Relaxed surfaces of ZrBi (Cmcm)

Miller indices refer to the conventional cell with roughly a = 3.8 Å, b = 10.8 Å, c = 14.4 Å. A slab's termination, or an adsorbate's site, needn't be the most stable one. Unless it was free, the lattice is the bulk crystal's, which may come from another functional.

A (010) slab (12 Bi and 12 Zr atoms), relaxed in r2SCAN+D4:
24
Lattice="3.8688 0 0 0 14.4322 0 0 0 24.1817" pbc="T T F"
Bi 0 10.824 7.421
Bi 0 0.763 7.686
Bi 0 6.453 7.686
Zr 0 3.608 8.385
Zr 1.934 8.797 8.602
Zr 1.934 12.852 8.602
Zr 1.934 1.577 10.101
Zr 1.934 5.639 10.101
Zr 0 10.824 10.552
Bi 0 7.914 10.863
Bi 0 13.734 10.863
Bi 0 3.608 11.335
Bi 1.934 10.824 12.846
Bi 1.934 0.698 13.319
Bi 1.934 6.518 13.319
Zr 1.934 3.608 13.63
Zr 0 8.793 14.081
Zr 0 12.856 14.081
Zr 0 1.581 15.58
Zr 0 5.636 15.58
Zr 1.934 10.824 15.797
Bi 1.934 7.979 16.496
Bi 1.934 13.669 16.496
Bi 1.934 3.608 16.761

A (041) slab (24 Bi and 24 Zr atoms), relaxed in r2SCAN+D4 with the first 20 atoms held:
48
Lattice="3.8688 0 0 1.9344 29.3668 0 0 0 28.0115" pbc="T T F"
Zr 3.869 18.863 11.816
Zr 1.934 6.312 12.153
Bi 1.934 3.414 12.371
Bi 1.934 21.067 12.538
Bi 3.869 28.461 12.816
Bi 1.934 16.747 12.982
Zr 1.934 13.85 13.2
Zr 3.869 1.298 13.538
Zr 3.869 8.675 13.725
Bi 1.934 11.07 14.046
Bi 3.869 24.273 13.965
Zr 1.934 26.668 14.286
Zr 3.869 4.678 14.474
Zr 3.869 21.493 14.811
Bi 3.869 18.596 15.029
Bi 1.934 6.882 15.196
Bi 3.869 14.276 15.474
Bi 1.934 2.562 15.64
Zr 3.869 29.031 15.858
Zr 1.934 16.479 16.195
Bi 1.934 27.285 7.432
Bi 1.934 23.098 8.431
Zr 3.869 29.25 8.497
Zr 3.869 25.515 8.942
Bi 1.934 17.56 9.589
Zr 1.934 20.46 9.666
Bi 3.869 1.487 10.087
Bi 1.934 13.258 10.124
Zr 1.934 27.912 10.612
Zr 3.869 15.457 10.926
Zr 3.869 22.778 10.946
Bi 1.934 9.046 11.178
Bi 1.934 25.115 11.329
Zr 3.869 11.501 11.666
Zr 1.934 23.842 16.345
Bi 3.869 10.227 16.683
Bi 3.869 26.297 16.833
Zr 1.934 12.565 17.065
Zr 1.934 19.886 17.085
Zr 3.869 7.431 17.399
Bi 3.869 4.489 17.924
Bi 3.869 22.085 17.887
Zr 3.869 14.883 18.345
Bi 3.869 17.782 18.422
Zr 1.934 9.828 19.069
Zr 1.934 6.093 19.515
Bi 3.869 12.245 19.581
Bi 3.869 8.058 20.58
